Relaxed surfaces of ErIrP (Pnma)

Miller indices refer to the conventional cell with roughly a = 6.8 Å, b = 4.0 Å, c = 7.5 Å. A slab's termination, or an adsorbate's site, needn't be the most stable one. Unless it was free, the lattice is the bulk crystal's, which may come from another functional.

A (210) slab (20 Er, 20 Ir and 20 P atoms), relaxed in r2SCAN:
60
Lattice="7.457 0 0 0 10.4236 0 0 0 27.0832" pbc="T T F"
P 1.001 0.579 7.636
P 2.728 5.79 7.636
Er 2.273 3.054 7.846
Er 1.456 8.266 7.846
Ir 3.222 0.212 8.658
P 4.637 2.083 8.702
Ir 6.99 2.22 8.734
Ir 0.506 5.424 8.658
P 6.549 7.294 8.702
Ir 4.196 7.431 8.734
Er 5.193 4.748 8.804
Er 5.993 9.96 8.804
P 0.868 3.564 10.147
P 2.861 8.776 10.147
Er 1.309 0.732 10.488
Er 2.42 5.944 10.488
Ir 3.277 2.981 10.813
Ir 0.451 8.192 10.813
Ir 4.211 0.038 11.295
Ir 6.974 5.25 11.295
Er 6.018 2.348 11.421
Er 5.168 7.56 11.421
P 4.645 4.753 11.765
P 6.541 9.964 11.765
P 2.892 1.436 12.719
P 0.836 6.648 12.719
Er 1.379 3.781 12.938
Er 2.349 8.993 12.938
Ir 0.485 0.858 13.357
Ir 3.243 6.07 13.357
Ir 4.214 3.206 13.726
Ir 6.972 8.417 13.726
Er 5.108 0.283 14.145
Er 6.078 5.495 14.145
P 6.621 2.628 14.364
P 4.565 7.839 14.364
P 2.812 4.523 15.318
P 0.916 9.735 15.318
Er 2.289 1.716 15.662
Er 1.439 6.928 15.662
Ir 0.483 4.026 15.788
Ir 3.246 9.238 15.788
Ir 7.006 1.083 16.271
Ir 4.18 6.295 16.271
Er 5.037 3.332 16.595
Er 6.148 8.543 16.595
P 4.596 0.5 16.936
P 6.589 5.711 16.936
Ir 3.261 1.844 18.35
Er 2.264 4.528 18.279
Ir 0.467 7.056 18.35
Er 1.464 9.74 18.279
P 0.908 1.981 18.381
Ir 6.951 3.852 18.425
P 2.82 7.193 18.381
Ir 4.235 9.064 18.425
Er 6.001 1.01 19.237
Er 5.184 6.222 19.237
P 4.729 3.485 19.448
P 6.456 8.697 19.448
